Relaxed crystal structures

K3IrO4 (P2/c), relaxed in r2SCAN:
{"group": "P2/c", "cell": {"a": 6.345, "b": 7.236, "c": 5.687, "beta": 108.28}, "sites": [["Ir", "2e", 0, 0.1087, 0.25], ["K", "2e", 0, 0.6126, 0.25], ["K", "2f", 0.5, 0.8974, 0.25], ["K", "2f", 0.5, 0.3748, 0.25], ["O", "4g", 0.1663, 0.0909, -0.0026], ["O", "4g", 0.203, 0.2955, 0.4376]]}
